Relaxed structures: amorphous Ta93Bi7 oxide

A learned potential made each cell by melting and quenching, and DFT then relaxed it at 0 K.

A cell of the glass, with its volume free (Bi2O73Ta28), relaxed in r2SCAN+rVV10:
103
Lattice="11.6059 0 0 0 11.6059 0 0 0 11.6059" pbc="T T T"
O 6.68 10.506 0.118
O 2.9 1.627 0.347
O 1.803 6.157 0.35
O 6.864 7.72 0.427
O 9.192 2.907 0.528
O 9.959 6.998 0.534
O 0.109 1.667 0.696
O 0.039 4.479 0.765
O 7.087 1.427 0.973
O 4.565 8.652 1.264
Ta 1.329 9.849 1.257
Ta 10.754 2.952 1.528
O 2.845 3.929 1.628
O 11.329 9.061 1.58
Ta 6.389 11.377 1.828
Ta 3.694 2.268 1.947
O 4.691 0.426 1.987
Ta 1.477 5.324 2.081
O 8.779 9.077 2.109
Ta 7.164 8.021 2.229
O 1.42 11.503 2.279
Ta 10.128 7.648 2.394
O 5.333 3.069 2.464
O 2.395 9.111 2.624
O 0.056 6.458 2.667
O 8.468 6.69 2.78
O 6.345 9.722 2.805
O 2.884 6.393 2.904
O 0.682 3.713 3.042
Ta 3.918 7.959 2.97
O 9.999 2.148 3.107
O 5.672 7.004 3.07
O 7.558 0.466 3.259
O 2.737 1.813 3.51
Bi 5.442 4.567 3.953
Ta 1.606 0.09 4.163
O 10.295 8.29 4.225
Ta 8.708 1.45 4.277
O 3.399 4.149 4.376
O 0.288 10.46 4.58
O 8.011 3.213 4.728
Ta 1.771 3.262 4.732
O 4.068 8.535 4.718
O 0.824 1.583 5.041
O 9.81 0.193 5.072
O 3.066 11.087 5.143
Ta 10.144 9.843 5.214
O 0.782 4.83 5.344
O 8.218 9.82 5.527
O 5.726 3.558 5.941
O 7.44 1.075 6.08
O 5.58 10.357 6.164
Ta 3.741 9.654 6.32
O 1.942 8.978 6.464
Ta 7.614 3.174 6.636
O 2.27 3.269 6.654
Ta 7.238 10.916 6.736
O 10.684 9.295 6.869
O 3.195 5.775 6.965
O 9.43 2.371 7.056
Ta 1.362 5.149 7.105
O 0.484 6.773 7.226
O 8.087 4.858 7.295
O 4.509 8.074 7.369
O 4.449 1.375 7.629
Bi 4.323 3.469 7.598
Ta 0.608 8.635 7.808
O 0.04 4.072 8.108
O 3.603 10.446 8.104
O 8.574 10.406 8.094
O 6.642 3.064 8.308
Ta 3.812 6.874 8.541
Ta 10.401 2.779 8.601
O 6.36 11.247 8.555
O 5.5 5.635 8.659
O 0.918 10.327 8.689
O 2.358 8.219 8.951
Ta 7.187 4.915 9.116
Ta 4.729 0.418 9.192
O 2.21 5.576 9.162
O 11.174 8.11 9.376
O 11.406 1.48 9.479
O 2.707 0.61 9.598
O 8.971 3.418 9.593
O 8.269 6.41 9.611
O 6.614 8.979 9.653
Ta 2.392 10.076 9.834
Ta 7.896 10.386 9.861
O 10.935 5.693 10.062
O 8.306 0.699 10.205
O 5.672 1.566 10.319
Ta 9.775 7.33 10.349
O 4.474 7.377 10.304
O 1.455 3.31 10.439
O 4.323 10.357 10.491
Ta 0.999 5.136 10.594
O 9.126 9.178 10.579
Ta 1.394 1.408 10.777
O 6.819 4.056 10.772
Ta 7.585 2.258 11.028
Ta 5.401 8.764 11.136
O 1.176 11.091 11.233
O 2.214 8.946 11.418

A cell of the glass, with its volume free (Bi2O73Ta28), relaxed in r2SCAN+rVV10:
103
Lattice="11.3304 0 0 0 11.3304 0 0 0 11.3304" pbc="T T T"
O 5.445 0.801 0.156
O 1.643 4.347 0.241
O 0.714 10.093 0.224
O 8.168 0.589 0.312
O 6.51 9.467 0.306
Ta 1.685 0.343 0.375
O 5.522 4.578 0.399
Ta 3.614 4.492 0.64
Ta 7.419 4.588 0.645
O 10.565 3.27 1.186
O 3.222 11.13 1.263
O 3.763 2.639 1.428
O 7.745 2.974 1.616
O 0.767 1.233 1.691
Bi 0.172 7.899 1.728
O 7.808 7.93 1.689
Ta 4.597 1.055 1.838
O 8.804 5.402 2.023
Ta 8.143 1.149 2.103
O 6.483 5.484 2.476
O 3.758 5.046 2.61
O 8.87 10.734 2.645
O 6.373 0.9 2.689
O 1.825 7.023 2.709
O 1.287 4.074 2.821
Ta 0.116 2.604 3.008
O 0.119 9.622 2.984
Ta 8.071 6.726 3.092
O 9.64 1.774 3.291
O 9.899 7.645 3.282
O 3.775 0.776 3.554
Ta 5.163 5.628 3.839
Ta 1.829 5.572 3.941
Ta 9.824 9.706 3.92
O 1.284 1.641 4.131
O 11.265 5.655 4.126
O 6.247 7.194 4.216
O 7.994 8.973 4.36
O 5.181 9.94 4.623
O 3.632 6.524 4.702
O 10.925 3.191 4.895
O 8.65 6.09 4.976
O 5.778 4.399 5.083
O 8.175 2.836 5.163
O 2.659 9.584 5.175
O 9.872 11.186 5.155
Ta 3.802 11.302 5.219
O 2.182 4.187 5.33
Ta 10.39 6.733 5.398
Ta 6.47 8.905 5.445
Ta 9.709 1.699 5.598
O 1.353 7.013 5.587
O 10.308 8.601 5.622
O 5.281 1.024 5.805
Ta 1.374 2.547 5.924
Ta 2.943 7.963 5.957
O 2.562 1.085 6.165
Ta 7.2 3.884 6.38
O 4.973 7.904 6.479
O 6.817 10.483 6.713
O 11.2 1.733 6.798
O 7.438 8.069 7.006
O 10.606 5.959 7.121
O 8.796 1.174 7.236
O 4.121 10.584 7.179
O 6.491 2.59 7.436
O 6.815 5.427 7.496
Ta 5.79 0.618 7.615
O 8.812 3.809 7.573
Bi 8.899 10.059 7.636
O 2.732 8.327 7.809
O 1.854 3.043 7.873
Ta 6.091 7.039 7.971
O 4.319 1.667 8.276
O 1.718 5.861 8.524
O 4.364 6.36 8.559
O 10.44 8.182 8.556
Ta 11.3 6.418 8.839
Ta 8.535 2.508 8.899
O 1.394 10.102 8.904
Ta 3.314 10.126 8.863
O 7.221 0.956 9.091
Ta 2.853 2.287 9.212
O 5.319 10.693 9.216
O 10.213 10.886 9.283
Ta 2.939 7.031 9.588
O 6.571 7.596 9.64
O 7.924 9.706 9.607
O 10.199 2.474 9.702
Ta 11.163 9.463 9.861
O 2.929 0.376 10.006
O 10.684 5.159 10.081
O 1.02 7.624 10.118
O 3.646 8.765 10.113
O 3.661 3.608 10.191
O 7.78 3.57 10.317
O 1.289 1.995 10.546
Ta 6.738 11.004 10.6
Ta 0.049 3.539 10.933
O 7.983 6.21 11.086
Ta 7.877 8.143 11.074
O 9.759 8.572 11.114
O 3.388 6.262 11.236

A cell of the glass, with its volume free (Bi2O73Ta28), relaxed in r2SCAN+rVV10:
103
Lattice="11.3986 0 0 0 11.3986 0 0 0 11.3986" pbc="T T T"
O 7.448 3.166 0.152
Ta 6.108 7.484 0.38
O 4.249 7.776 0.506
Ta 9.309 3.437 0.597
Ta 9.612 9.069 0.679
O 9.723 1.483 0.768
Ta 3.032 2.895 0.751
O 6.127 5.793 1.004
O 11.019 7.968 1.058
O 2.668 1.107 1.325
O 3.589 5.144 1.285
O 1.503 3.809 1.518
O 8.839 5.077 1.481
Ta 2.249 10.657 1.61
O 6.585 8.643 1.834
Ta 3.215 6.922 1.921
O 4.593 2.971 2.045
O 0.345 10.977 1.959
O 8.958 9.871 2.196
O 2.148 8.64 2.328
Ta 10.563 1.095 2.395
O 10.207 3.182 2.431
O 3.981 10.649 2.467
Ta 5.144 4.683 2.584
O 1.577 6.071 2.708
O 0.692 1.987 3.131
Ta 0.581 4.102 3.084
O 4.584 6.708 3.072
Bi 0.233 7.688 3.144
O 6.904 4.688 3.249
Ta 8.651 5.509 3.328
O 8.523 7.347 3.342
O 10.687 5.542 3.419
Ta 7.478 9.225 3.452
O 9.312 0.674 3.694
O 6.311 10.645 3.815
Ta 4.418 11.159 4.205
O 4.356 4.477 4.325
O 2.731 0.717 4.474
O 1.638 3.694 4.602
O 6.441 8.172 4.683
O 5.14 1.403 4.918
O 8.819 9.652 4.878
O 0.162 0.14 4.971
O 3.851 9.568 5.044
Ta 1.254 1.777 5.124
O 8.887 4.793 5.09
O 7.481 2.684 5.151
O 2.895 6.634 5.171
O 0.94 8.726 5.274
O 10.737 2.705 5.369
Ta 9.775 11.221 5.433
Ta 4.252 5.445 5.963
O 6.062 5.875 5.998
Ta 2.664 8.363 5.999
Ta 9.114 3.217 6.158
Ta 6.077 2.284 6.297
O 9.04 1.06 6.545
Ta 6.209 7.817 6.462
Bi 10.748 7.904 6.76
O 1.465 1.684 6.927
O 4.883 3.681 6.883
O 4.376 7.424 6.906
O 10.42 10.062 7.019
O 6.096 9.563 7.181
O 1.394 7.324 7.322
O 5.965 0.73 7.362
O 7.851 7.443 7.384
O 9.763 4.381 7.528
O 2.901 9.531 7.515
O 7.583 2.877 7.654
O 3.178 5.274 7.671
O 3.238 2.509 8.458
O 0.589 3.632 8.688
Ta 6.355 10.774 8.683
O 11.16 0.777 8.943
Ta 1.424 1.88 8.944
O 10.007 8.333 8.869
Ta 4.126 3.981 9.036
Ta 2.035 6.375 8.956
Ta 10.619 10.381 9.005
O 7.926 9.833 9.106
O 2.455 0.245 9.203
O 0.837 9.669 9.212
O 6.018 4.173 9.281
Ta 10.492 4.621 9.291
Ta 8.222 7.601 9.259
O 0.232 6.201 9.408
Ta 2.917 9.875 9.372
O 8.911 5.916 9.548
Ta 7.307 2.814 9.649
O 4.85 10.161 9.624
O 6.86 1.006 9.733
O 2.753 7.879 9.682
O 9.208 3.097 9.835
O 6.352 7.456 9.851
O 2.958 5.128 10.083
O 1.744 2.399 10.725
O 4.281 3.032 10.754
O 10.049 10.381 10.849
O 10.774 4.322 11.199
O 8.267 8.004 11.319
O 2.47 10.032 11.344

A cell of the glass, with its volume free (Bi2O73Ta28), relaxed in r2SCAN+rVV10:
103
Lattice="11.3926 0 0 0 11.3926 0 0 0 11.3926" pbc="T T T"
Ta 8.897 1.934 0.631
Ta 2.814 7.796 0.696
O 3.968 3.71 0.778
O 4.941 7.591 0.763
O 1.384 8.92 1.117
Ta 6.433 6.292 1.163
O 9.188 0.178 1.421
O 7.14 1.941 1.414
O 7.243 8.243 1.408
O 3.653 9.636 1.418
O 11.132 5.154 1.54
O 8.269 5.762 1.502
Ta 9.955 6.537 1.472
Ta 5.525 9.362 1.521
O 1.444 2.99 1.63
Ta 3.249 2.275 1.708
O 10.182 8.559 1.654
Ta 8.643 9.81 1.672
O 9.949 2.853 1.803
O 2.123 0.524 1.921
O 6.849 10.674 2.154
O 2.925 6.793 2.288
O 4.663 1.052 2.353
O 5.619 5.332 2.501
Ta 1.908 10.228 2.551
Ta 0.115 3.553 2.789
Ta 6.404 1.196 3.027
O 3.671 3.334 3.325
O 0.148 10.329 3.256
O 10.125 6.853 3.399
O 5.311 8.868 3.381
O 8.966 9.57 3.572
O 1.198 4.901 3.688
O 1.196 8.088 3.658
Ta 10.662 8.642 3.785
O 8.147 0.921 3.981
O 0.659 2.145 4.037
O 6.128 2.774 3.965
Ta 2.143 6.43 4.012
O 3.099 10.143 4.03
Ta 5.014 4.439 4.146
O 10.115 4.053 4.307
O 3.854 5.911 4.639
O 5.7 0.04 4.717
O 6.693 5.307 4.9
Ta 4.809 9.84 4.944
Ta 8.717 0.709 5.712
O 2.985 1.702 5.68
O 10.847 8.458 5.724
Ta 1.168 1.712 5.845
O 10.176 1.82 5.938
O 1.487 6.651 5.857
O 0.627 11.192 5.98
Ta 10.226 3.941 6.108
O 5.052 3.976 6.131
O 6.054 8.825 6.072
O 9.319 10.451 6.291
O 0.658 3.506 6.403
O 3.714 9.954 6.585
Ta 6.749 5.09 6.735
O 10.382 5.752 6.662
Bi 4.839 1.91 6.773
O 7.881 6.711 6.819
O 8.405 3.906 6.907
O 7.583 1.38 7.016
Ta 11.084 9.999 7.048
Ta 0.252 7.045 7.155
Ta 6.678 7.925 7.644
O 1.221 8.907 7.599
O 5.601 6.34 7.67
O 3.177 7.303 7.833
O 1.283 1.426 7.879
O 10.255 8.295 8.244
Ta 3.274 9.157 8.234
O 6.503 3.646 8.329
O 10.023 2.695 8.415
O 3.703 2.479 8.526
O 7.651 9.587 8.47
O 0.902 6.058 8.638
O 10.762 11.032 8.616
O 4.86 0.244 8.746
Ta 8.04 2.583 8.683
O 5.205 9.043 8.658
Ta 11.215 1.39 9.198
O 2.507 10.614 9.258
Ta 2.63 6.318 9.423
Ta 6.32 10.687 9.41
O 7.398 0.912 9.492
Ta 2.921 1.068 9.537
O 3.811 4.95 9.51
O 7.546 7.299 9.458
Ta 9.072 8.262 9.784
O 3.143 8.15 10.124
O 1.277 1.706 10.357
Bi 5.13 3.533 10.408
O 8.248 3.104 10.506
O 10.066 1.246 10.686
O 9.927 7.062 10.943
O 8.753 9.623 11.035
O 6.199 5.323 11.064
O 5.872 10.236 11.141
O 3.704 1.362 11.186
O 1.972 6.303 11.234

A cell of the glass, with its volume free (Bi2O73Ta28), relaxed in r2SCAN+rVV10:
103
Lattice="11.3171 0 0 0 11.3171 0 0 0 11.3171" pbc="T T T"
Ta 2.933 4.554 0.004
O 1.478 1.378 0.17
O 1.796 10.255 0.186
O 6.202 10.605 0.281
O 7.543 5.596 0.496
O 0.529 7.956 0.463
O 8.918 0.629 0.895
O 6.402 1.734 1.033
O 5.194 4.759 0.98
O 9.98 6.317 1.063
Ta 6.821 3.683 1.17
Bi 5.809 6.822 1.224
O 3.945 0.168 1.449
O 8.713 3.487 1.515
O 2.775 3.997 1.722
O 2.893 8.394 1.652
Ta 2.019 0.269 1.81
O 9.355 9.397 1.83
O 0.06 3.811 1.944
Ta 10.483 7.905 1.962
Ta 5.688 10.918 2.128
O 0.069 11.213 2.189
Ta 9.562 11.204 2.558
O 1.902 1.841 2.821
O 5.505 9.202 2.836
O 4.304 6.687 2.876
O 7.336 0.206 3.011
O 6.537 3.213 3.073
Ta 9.899 3.506 3.129
O 0.647 8.185 3.118
Ta 2.405 7.4 3.158
O 6.754 6.711 3.297
O 9.612 1.697 3.354
Ta 1.679 3.724 3.364
O 1.699 5.677 3.367
O 2.489 10.516 3.394
O 9.491 7.326 3.524
O 5.029 0.43 3.88
O 8.826 4.76 4.001
Ta 6.445 1.768 4.263
Ta 5.292 7.694 4.321
O 0.069 3.593 4.414
O 3.317 8.251 4.526
O 9.585 10.578 4.469
O 2.965 3.62 4.728
Ta 8.325 6.454 4.716
Ta 3.498 10.473 4.961
O 7.034 7.901 5.4
O 7.907 1.692 5.454
O 5.333 2.595 5.47
O 4.8 6.219 5.453
O 3.216 0.856 5.637
O 5.07 9.385 5.576
O 7.232 5.265 5.938
Ta 9.055 0.228 5.977
O 2.243 9.74 6.142
O 10.608 1.446 6.204
O 9.573 6.638 6.184
Ta 3.514 2.655 6.299
O 7.374 10.559 6.298
Ta 5.703 5.469 6.934
O 1.255 7.215 6.903
O 1.763 2.68 7.007
Ta 6.573 9.015 7.06
O 0.117 4.639 7.313
Ta 11.254 2.668 7.457
O 4.24 4.181 7.453
Ta 10.955 6.429 7.466
O 9.366 3.314 7.646
Ta 1.289 9.073 7.633
O 5.815 7.119 7.734
O 9.516 10.916 7.687
O 4.314 1.637 7.825
O 10.772 8.664 7.944
O 6.574 3.711 8.034
O 8.084 8.675 8.043
O 1.156 10.929 8.119
O 5.432 9.842 8.396
Ta 5.213 2.722 8.99
Ta 8.308 3.762 9.085
O 7.967 5.662 9.149
O 0.282 1.855 9.163
O 2.091 8.588 9.241
Ta 9.384 9.669 9.189
O 10.603 6.44 9.298
O 3.236 0.039 9.731
O 5.861 1.029 9.729
O 8.807 1.951 9.825
O 8.017 10.724 9.908
Ta 1.234 0.112 9.961
Ta 4.856 10.51 10.043
O 10.873 10.501 10.149
O 3.979 3.433 10.182
O 9.673 4.345 10.361
O 6.832 3.228 10.499
O 9.007 8.168 10.477
Ta 9.118 6.29 10.627
O 1.258 4.184 10.699
O 4.197 8.964 10.805
Ta 7.582 1.003 10.899
O 3.001 6.432 11.12
Ta 2.272 8.283 11.177
Bi 10.97 2.825 11.281

A cell of the glass, with its volume free (Bi2O73Ta28), relaxed in r2SCAN+rVV10:
103
Lattice="11.3653 0 0 0 11.3653 0 0 0 11.3653" pbc="T T T"
Ta 10.939 7.834 0.12
Ta 2.285 0.742 0.207
O 5.681 5.403 0.167
O 8.933 7.429 0.348
Ta 3.014 8.539 0.343
O 7.466 9.676 0.332
Ta 7.465 6.143 0.548
O 3.591 6.733 0.522
O 4.313 0.681 0.667
Bi 8.478 1.14 0.835
O 2.2 10.285 0.905
O 10.863 3.978 1.004
O 1.918 4.134 1.109
Ta 3.634 4.864 1.249
O 4.621 9.372 1.198
O 0.128 6.454 1.301
O 1.265 1.501 1.542
O 4.491 3.169 1.52
O 0.004 8.991 1.501
Ta 5.52 1.656 1.949
Ta 6.262 9.481 1.905
O 6.647 0.013 2.07
O 6.677 7.535 2.115
O 7.294 2.561 2.236
O 7.642 5.336 2.282
O 2.514 8.125 2.337
Ta 0.563 4.972 2.389
O 9.76 2.14 2.566
O 4.897 5.347 2.698
O 2.502 5.65 2.733
Ta 1.393 9.666 2.884
O 0.156 11.083 2.965
Ta 0.111 1.616 3.229
O 9.994 4.796 3.186
Ta 8.511 3.759 3.363
O 4.775 1.301 3.635
O 0.787 3.391 3.597
Ta 6.267 6.125 3.605
O 2.886 10.655 3.705
O 5.823 9.559 3.779
O 0.618 6.129 4.099
Ta 2.261 6.953 4.207
O 7.024 4.605 4.407
O 1.218 8.647 4.428
O 4.536 7.269 4.459
O 1.776 1.438 4.615
Ta 3.423 0.684 4.894
O 10.603 1.06 4.862
O 7.14 7.382 4.973
O 8.847 3.071 5.098
O 2.856 5.434 5.35
Ta 5.79 8.537 5.414
O 3.805 2.522 5.842
Bi 1.834 3.532 5.877
O 5.115 4.801 6.18
O 6.201 1.42 6.412
O 6.273 10.102 6.433
O 2.4 7.494 6.481
O 8.934 10.797 6.49
O 9.519 5.448 6.601
O 3.25 11.322 6.65
Ta 10.273 0.808 6.651
Ta 9.032 3.608 6.946
O 10.773 2.701 6.968
Ta 5.444 3.071 6.971
Ta 3.989 6.119 6.971
O 4.994 7.754 6.984
Ta 7.298 0.017 7.373
O 7.172 3.71 7.38
O 0.401 0.062 7.457
O 8.654 1.587 7.582
O 2.757 4.595 7.734
O 11.321 7.348 7.842
O 2.154 2.119 8.101
Ta 1.721 7.872 8.216
Ta 2.169 0.207 8.288
Ta 9.831 6.266 8.336
O 2.03 9.632 8.412
O 5.242 5.691 8.544
O 4.736 2.818 8.742
O 8.429 7.369 8.695
O 9.491 4.342 8.769
O 3.101 6.766 8.823
O 7.751 10.085 8.835
O 6.228 0.636 8.937
Ta 2.468 3.629 9.381
O 3.678 0.067 9.586
O 0.692 3.822 9.812
O 1.205 0.458 10.093
Ta 5.023 1.378 10.1
O 10.633 6.121 10.128
Ta 4.803 6.54 10.13
Ta 8.153 8.809 10.111
O 4.165 8.454 10.233
O 10.013 9.108 10.232
O 3.537 4.83 10.47
O 6.613 7.402 10.493
O 3.144 2.301 10.64
O 1.368 8.071 10.568
O 9.505 2.28 10.69
Ta 10.232 3.994 10.657
O 8.475 4.817 11.149
O 6.451 1.772 11.349
